Relaxed structures: In0.375Ga0.625As/In0.25Al0.75As on In0.375Ga0.625As(001)

Each layer is strained to the substrate's lattice, and an alloy is one quasirandom cell.

A superlattice of the two layers (Al17As48Ga15In16), relaxed in r2SCAN:
96
Lattice="8.2222 0 0 0 8.2222 0 0 0 34.6036" pbc="T T T"
Ga 4.145 4.146 0.742
Ga 8.187 4.156 0.695
Ga 4.151 8.177 0.724
In 8.195 8.194 0.745
As 2.048 4.2 2.052
As 6.175 4.201 2.129
As 2.173 8.127 2.164
As 6.057 8.125 2.24
In 2.097 2.09 3.599
Ga 2.093 6.125 3.588
Ga 6.135 6.125 3.641
In 6.13 2.089 3.654
As 0.014 6.161 4.948
As 0.017 2.046 5.131
As 4.101 6.057 5.068
As 4.097 2.162 5.251
In 0.008 4.151 6.627
Ga 4.107 4.152 6.638
In 0.008 8.168 6.631
In 4.106 8.179 6.633
As 2.16 4.131 8.122
As 6.066 4.132 8.113
As 2.056 8.217 8.234
As 6.169 8.217 8.224
Ga 2.091 2.095 9.543
Ga 6.134 2.095 9.541
Ga 2.09 6.141 9.534
Ga 6.134 6.141 9.533
As 0.004 6.065 10.833
As 0.004 2.172 10.882
As 4.109 6.173 10.937
As 4.11 2.052 10.988
Ga 4.106 4.146 12.322
Ga 0.006 4.153 12.339
In 0.01 8.2 12.327
Ga 4.107 8.186 12.363
As 2.075 4.197 13.718
As 6.15 4.201 13.686
As 2.146 8.131 13.831
As 6.081 8.127 13.801
In 6.126 2.09 15.215
Ga 2.097 6.126 15.248
Ga 6.13 6.124 15.209
In 2.102 2.089 15.269
As 8.201 6.06 16.566
As 4.14 6.139 16.697
As 8.2 2.156 16.751
As 4.141 2.062 16.884
Al 8.18 4.15 18.126
Al 4.154 8.178 18.14
In 8.174 8.172 18.117
Al 4.147 4.141 18.169
As 2.041 4.143 19.428
As 2.147 8.194 19.503
As 6.174 4.129 19.609
As 6.071 8.208 19.683
In 2.063 2.075 21.019
Al 6.153 2.07 21.034
Al 6.154 6.154 21.036
In 2.064 6.148 21.078
As 4.204 2.064 22.535
As 8.125 2.055 22.517
As 4.229 6.156 22.535
As 8.102 6.167 22.516
Al 4.152 4.119 23.887
Al 8.171 4.121 23.885
Al 4.155 8.212 23.889
Al 8.174 8.213 23.886
As 2.06 4.206 25.178
As 2.052 8.127 25.195
As 6.166 0.002 25.328
As 6.151 4.108 25.31
In 2.073 2.064 26.685
Al 6.151 2.066 26.685
Al 2.069 6.155 26.676
Al 6.153 6.156 26.686
As 8.211 6.073 28.03
As 8.11 2.148 28.112
As 4.124 6.175 28.102
As 4.225 2.045 28.184
Al 4.153 4.123 29.5
Al 8.165 4.126 29.53
Al 4.163 8.209 29.541
In 8.16 8.204 29.552
As 2.063 4.095 30.773
As 2.155 0.017 30.905
As 6.138 4.12 30.988
As 6.056 8.22 31.121
In 2.094 6.126 32.394
Al 6.132 6.133 32.428
In 2.093 2.099 32.452
Al 6.13 2.095 32.454
As 8.133 6.087 33.813
As 8.124 2.148 33.886
As 4.204 6.145 33.926
As 4.211 2.069 34.001
